Relaxed structures: C2/m CuNbO3(021) on P41212 TeO2(100)

1 cell of CuNbO3(021) on 2 of TeO2(100), with [11-2] along [011]; the film is strained by +1.4% and −4.3% in the plane and +2.9% along its normal. The learned potential PET-MAD placed the film on the substrate, for up to three pairs of terminations. DFT then relaxed up to 6 Å on each side of the interface, with the rest of the substrate held and the rest of the film rigid, and the same atoms of each slab alone.

The interface (28 Cu, 28 Nb, 148 O and 32 Te atoms), relaxed in r2SCAN+rVV10:
236
Lattice="4.7759 7.6001 0 -4.7759 7.6001 0 0 0 60.48" pbc="T T F"
Te -0.1 7.51 7.922
Te 4.676 7.51 7.922
O -1.594 6.397 8.097
O 3.181 6.397 8.097
O -0.716 1.507 8.66
O -0.716 9.107 8.66
O 1.652 4.142 8.893
O 1.652 11.742 8.893
O -3.892 6.99 9.481
O 0.884 6.99 9.481
Te -2.534 5.552 9.878
Te 2.242 5.553 9.878
Te -2.299 9.628 10.131
Te 2.477 9.628 10.131
O -1.153 3.411 10.715
O -1.153 11.011 10.715
O -1.657 8.184 11.221
O 3.119 8.184 11.221
O 0.723 5.252 11.314
O 0.723 12.852 11.314
O 1.242 2.409 11.776
O 1.242 10.009 11.776
Te 0.116 3.823 12.381
Te 0.116 11.423 12.381
Te -0.133 7.614 12.542
Te 4.643 7.615 12.542
O -1.259 6.19 13.091
O 3.517 6.19 13.091
O 1.731 4.289 13.642
O 1.731 11.889 13.642
O -0.657 1.411 13.719
O -0.657 9.011 13.719
O -3.62 7.111 14.218
O 1.155 7.111 14.218
Te -2.497 5.7 14.765
Te 2.279 5.7 14.765
Te -2.279 9.5 14.983
Te 2.497 9.5 14.983
O -1.155 3.311 15.531
O -1.155 10.911 15.531
O 0.657 5.211 16.03
O 0.656 12.811 16.03
O -1.731 8.089 16.107
O 3.044 8.089 16.107
O 1.233 2.389 16.606
O 1.233 9.989 16.606
Te 0.109 3.8 17.153
Te 0.109 11.4 17.153
Te -0.109 7.6 17.371
Te 4.667 7.6 17.371
O -1.233 6.189 17.919
O 3.543 6.189 17.919
O 1.731 4.289 18.418
O 1.731 11.889 18.418
O -0.657 1.411 18.495
O -0.657 9.011 18.495
O -3.62 7.111 18.994
O 1.155 7.111 18.994
Te -2.497 5.7 19.541
Te 2.279 5.7 19.541
Te -2.279 9.5 19.759
Te 2.497 9.5 19.759
O -1.155 3.311 20.307
O -1.155 10.911 20.307
O 0.657 5.211 20.806
O 0.656 12.811 20.806
O -1.731 8.089 20.883
O 3.044 8.089 20.883
O 1.253 2.402 21.425
O 1.266 10.015 21.431
Te 0.106 3.812 21.949
Te 0.096 11.412 21.937
Te -0.109 7.619 22.143
Te 4.671 7.598 22.171
O 3.648 6.14 22.792
O -1.141 6.167 22.764
O 1.688 4.365 23.24
O -0.702 1.359 23.315
O -0.707 9.001 23.289
O 1.684 11.964 23.324
O 1.331 7.312 23.647
O -3.476 7.284 23.73
Te 2.195 5.805 24.345
Te -2.518 5.816 24.382
Te 2.61 9.63 24.623
Te -2.063 9.63 24.72
O -0.847 11.168 24.652
O -0.824 3.331 24.874
O 0.418 5.629 25.439
O 0.619 13.153 25.71
O 3.154 8.38 25.991
O -1.061 9.005 26.145
O 1.73 3.312 26.188
O 1.659 10.615 26.185
Te 0.026 11.495 26.388
Te 0.087 4.177 26.58
O -3.723 8.286 27.185
O -1.667 6.217 27.468
Nb 4.125 8.002 27.64
Cu -0.68 7.771 27.922
O 1.148 5.169 28.017
Cu -2.579 9.549 28.03
O 3.693 6.239 28.313
O -1.511 10.966 28.749
O 1.167 11.778 28.847
O 0.386 8.956 28.907
O 3.74 9.195 28.943
Nb -2.489 5.714 29.022
Nb 2.474 5.084 29.28
Cu 0.258 2.582 29.801
O -3.524 7.026 29.799
Nb 0.13 10.418 29.901
O -1.042 5.33 30.123
Cu -2.441 8.394 30.341
O 1.647 6.431 30.504
O 1.317 3.868 30.612
O -0.947 12.177 30.896
O -1.27 9.619 31.105
O 1.417 10.524 31.412
Cu 2.659 7.634 31.457
Nb 0.172 5.559 31.629
Cu -0.016 13.493 31.75
Nb -2.115 11.028 32.249
O 3.615 8.961 32.296
O -0.901 4.168 32.476
O -0.531 6.986 32.463
O -3.768 6.99 32.746
O 1.653 5.022 32.893
O -3.357 9.808 32.9
Nb 2.569 10.54 32.921
Cu 0.522 8.109 33.375
Nb 0.308 0.791 33.614
O -0.863 11.047 33.635
Cu 2.628 6.32 33.752
O 1.714 11.908 34.134
O 1.458 9.377 34.258
O -0.893 2.45 34.609
O 3.626 7.517 34.734
Cu -2.06 5.502 35.112
O -3.348 8.383 35.233
Nb 0.259 11.033 35.251
Cu 0.034 3.72 35.495
Nb 2.735 8.86 35.924
O -1.09 6.8 35.976
O -0.849 9.618 35.985
O -0.457 12.409 36.153
O 1.091 4.84 36.397
O 1.489 7.633 36.553
Nb -2.099 8.395 36.616
O 1.722 10.453 36.567
Cu 0.591 13.54 37.048
O -0.794 1.278 37.308
Nb 0.377 6.222 37.288
Cu -2.079 4.15 37.425
O -2.993 9.739 37.807
O -3.249 7.207 37.931
O -0.825 7.88 38.282
O -1.081 5.348 38.407
Cu -1.991 10.933 38.786
Nb 0.328 1.264 38.925
O 1.497 6.213 38.907
Cu 0.102 9.15 39.169
Nb -1.972 6.691 39.597
O -1.021 12.23 39.649
O 3.995 7.448 39.659
O -0.388 2.639 39.826
O 1.16 10.271 40.07
O -3.219 5.463 40.227
O -2.985 8.283 40.24
Nb 2.746 6.226 40.289
Cu 0.66 3.77 40.722
O -0.725 6.708 40.982
Nb 0.446 11.652 40.961
Cu -2.01 9.581 41.099
O 1.852 7.569 41.481
O 1.596 5.037 41.605
O -0.756 13.311 41.956
O -1.013 10.778 42.081
Cu 2.854 8.763 42.459
Nb 0.396 6.694 42.598
O 1.566 11.644 42.581
Cu 0.171 14.581 42.843
O -0.952 2.461 43.323
O -0.712 5.279 43.332
Nb -1.903 12.121 43.271
O -0.319 8.069 43.5
O -3.547 8.101 43.744
O 1.626 3.294 43.901
O 1.86 6.113 43.914
Nb -1.961 4.056 43.963
Cu 0.729 9.2 44.396
Nb 0.515 1.882 44.635
O -0.656 12.138 44.655
Cu 2.834 7.411 44.772
O -2.855 5.399 45.154
O 1.665 10.468 45.278
O -0.687 3.541 45.629
O 3.832 8.608 45.755
Cu -1.853 6.593 46.133
O -3.141 9.474 46.254
Nb 0.465 12.124 46.272
Cu 0.24 4.811 46.516
Nb 2.941 9.951 46.944
O -0.883 7.891 46.996
O -0.643 10.709 47.006
O -0.199 13.534 47.171
O 1.361 5.898 47.419
O 1.651 8.751 47.461
O 1.963 11.593 47.532
Nb -1.931 9.515 47.675
Cu -3.957 7.13 48.046
Nb 0.515 7.279 48.22
O -0.651 2.394 48.447
Cu -1.835 5.217 48.545
O 2.025 3.315 48.783
O -3.09 8.41 48.993
O -0.575 9.041 49.267
O -0.812 6.489 49.452
Cu -1.595 12.175 49.49
O 1.765 7.595 49.748
Cu 0.667 10.3 49.756
Nb 0.605 2.457 50.008
O -0.46 13.556 50.095
O 1.979 11.444 50.31
Nb -1.526 7.941 50.78
O 0.349 3.999 50.88
Nb 3.157 7.321 50.88
O -0.545 1.235 51.074
O -2.554 9.582 51.235
Nb 0.96 12.679 51.188
O -2.769 6.585 51.572
Cu 1.413 5.231 51.694
Cu -1.288 10.842 51.833
O -0.251 7.968 51.928
O 2.515 6.552 52.369
O 0.065 11.894 52.548

The strained slab of C2/m CuNbO3(021) alone (28 Cu, 28 Nb and 84 O atoms), relaxed in r2SCAN+rVV10:
140
Lattice="4.7759 7.6001 0 -4.7759 7.6001 0 0 0 38.4" pbc="T T F"
O -4.094 8.593 6.594
O -1.795 6.38 6.767
O 0.936 4.936 7.245
Cu -2.789 9.673 7.328
Cu -0.693 7.689 7.434
O 3.472 6.328 7.574
Nb 4.541 7.822 7.943
O -1.526 10.939 7.905
O 1.245 11.705 8.063
O 0.349 8.934 8.229
Nb -2.412 5.593 8.255
Nb 2.232 4.989 8.37
O 3.556 9.068 8.838
O -3.581 6.952 9.039
Nb 0.1 10.473 9.107
Cu 0.088 2.602 9.394
O -1.028 5.338 9.406
Cu -2.462 8.334 9.642
O 1.535 6.43 9.706
O 1.304 3.872 9.894
O -0.961 12.11 10.136
O -1.306 9.594 10.344
Cu 2.56 7.65 10.661
O 1.362 10.532 10.673
Nb 0.212 5.625 10.953
Cu -0.104 13.396 11.082
Nb -2.097 11.009 11.48
O 3.547 8.923 11.607
O -0.921 4.148 11.674
O -0.622 6.994 11.781
O -3.854 6.978 11.964
O -3.378 9.789 12.125
O 1.637 5.021 12.157
Nb 2.544 10.546 12.165
Cu 0.506 8.108 12.639
Nb 0.291 0.79 12.878
O -0.88 11.046 12.899
Cu 2.611 6.318 13.016
O 1.698 11.907 13.398
O 1.441 9.375 13.522
O -0.91 2.448 13.873
O 3.609 7.516 13.998
Cu -2.077 5.501 14.376
O -3.365 8.381 14.497
Nb 0.242 11.032 14.515
Cu 0.017 3.718 14.759
O -1.107 6.798 15.24
Nb 2.718 8.859 15.188
O -0.866 9.617 15.249
O -0.474 12.407 15.417
O 1.074 4.839 15.661
O 1.472 7.631 15.817
O 1.706 10.451 15.831
Nb -2.115 8.394 15.88
Cu 0.575 13.538 16.312
Nb 0.36 6.22 16.552
O 3.965 8.876 16.572
Cu -2.096 4.149 16.689
O -3.01 9.737 17.071
O -3.266 7.206 17.195
O -0.842 7.879 17.546
O -1.098 5.346 17.672
Cu -2.008 10.931 18.05
Nb 0.311 1.262 18.189
O 1.48 6.212 18.171
Cu 0.085 9.149 18.433
Nb -1.989 6.689 18.861
O 3.979 7.447 18.923
O -1.038 12.229 18.913
O -0.405 2.637 19.09
O 1.143 10.269 19.334
O -3.235 5.462 19.491
O -3.001 8.281 19.504
Nb 2.729 6.224 19.553
Cu 0.643 3.768 19.986
O -0.742 6.706 20.246
Nb 0.429 11.65 20.225
Cu -2.027 9.579 20.363
O 1.835 7.567 20.745
O 1.579 5.036 20.869
O -0.773 13.309 21.22
O -1.029 10.776 21.345
Cu 2.837 8.761 21.723
O 1.549 11.642 21.845
Nb 0.38 6.692 21.862
Cu 0.154 14.579 22.107
Nb -1.92 12.119 22.535
O -0.969 2.459 22.587
O -0.728 5.277 22.596
O -0.336 8.068 22.764
O -3.564 8.1 23.008
O 1.609 3.292 23.165
Nb -1.978 4.054 23.227
O 1.843 6.112 23.178
Cu 0.712 9.199 23.66
Nb 0.498 1.881 23.899
O -0.673 12.137 23.919
Cu 2.818 7.409 24.036
O -2.872 5.397 24.418
O 1.648 10.466 24.542
O -0.704 3.539 24.893
O 3.815 8.607 25.018
Cu -1.87 6.592 25.397
O -3.158 9.472 25.518
Nb 0.448 12.123 25.536
Cu 0.223 4.809 25.78
Nb 2.925 9.95 26.208
O -0.9 7.889 26.26
O -0.659 10.707 26.27
O -0.216 13.533 26.435
O 1.345 5.896 26.683
O 1.634 8.75 26.725
O 1.946 11.591 26.796
Nb -1.948 9.513 26.939
Cu -3.974 7.129 27.309
Nb 0.499 7.278 27.484
O -0.668 2.393 27.711
Cu -1.851 5.215 27.809
O 2.008 3.314 28.047
O -3.107 8.409 28.257
O -0.592 9.04 28.531
O -0.828 6.487 28.716
Cu -1.612 12.173 28.754
O 1.749 7.593 29.012
Cu 0.65 10.298 29.02
Nb 0.588 2.455 29.272
O -0.477 13.554 29.359
O 1.963 11.443 29.574
Nb -1.543 7.939 30.044
O 0.332 3.997 30.144
Nb 3.14 7.319 30.144
O -0.562 1.233 30.337
O -2.571 9.581 30.499
Nb 0.943 12.678 30.452
O -2.786 6.584 30.836
Cu 1.396 5.229 30.958
Cu -1.305 10.84 31.097
O -0.268 7.967 31.192
O 2.498 6.55 31.633
O 0.048 11.892 31.812
